Relaxed structures from a DFT study of the aqueous equilibrium [GeF4(OH)2]²⁻ + HF ⇌ [GeF5(OH)]²⁻ + H2O

They can include metastable forms and fragments. Learned potentials proposed many of the starting structures.

A dissolved species (5 F, 1 Ge, 1 H and 1 O atoms, charge -2, singlet), relaxed in B3LYP-D4 in a continuum of water:
8
pbc="F F F"
Ge -0.258 -0.069 0.048
F -0.961 -1.271 -1.157
F -1.882 -0.031 0.925
F -0.875 1.338 -0.988
F 0.226 -1.464 1.166
F 0.412 1.143 1.279
O 1.361 -0.125 -0.856
H 1.976 0.48 -0.417

A dissolved species with 12 outer waters (5 F, 1 Ge, 25 H and 13 O atoms, charge -2, singlet), relaxed in B3LYP-D4 in a continuum of water:
44
pbc="F F F"
Ge 0.735 1.658 0.722
F 1.524 2.335 -0.811
F -0.899 2.322 0.188
F 2.379 1.06 1.323
F 1.098 3.284 1.517
F -0.033 1.153 2.327
O 0.375 0.045 -0.081
H 1.2 -0.42 -0.372
O -1.702 -1.576 0.534
H -0.907 -1.03 0.302
H -2.171 -1.702 -0.322
O 0.145 2.607 -3.138
H 0.794 2.669 -3.855
H 0.679 2.57 -2.314
O -4.768 0.48 -1.066
H -4.204 0.667 -0.27
H -5.612 0.166 -0.708
O 2.649 3.43 3.755
H 2.097 3.386 2.945
H 2.71 4.375 3.958
O 0.961 -1.934 -3.398
H 0.295 -1.239 -3.163
H 0.479 -2.773 -3.34
O -0.451 -1.388 3.131
H -0.389 -0.436 2.893
H -0.946 -1.768 2.382
O -3.06 0.827 1.037
H -2.342 1.433 0.762
H -2.636 -0.061 0.979
O -0.74 0.031 -2.55
H -0.377 0.084 -1.626
H -0.531 0.914 -2.929
O -2.988 -1.484 -1.982
H -3.692 -0.848 -1.719
H -2.256 -0.909 -2.302
O 2.5 -1.312 -1.146
H 2.021 -1.655 -1.934
H 2.657 -2.087 -0.558
O 2.318 -1.391 2.642
H 2.375 -0.524 2.19
H 1.359 -1.494 2.842
O 2.866 -3.28 0.771
H 2.703 -2.622 1.497
H 3.785 -3.564 0.887
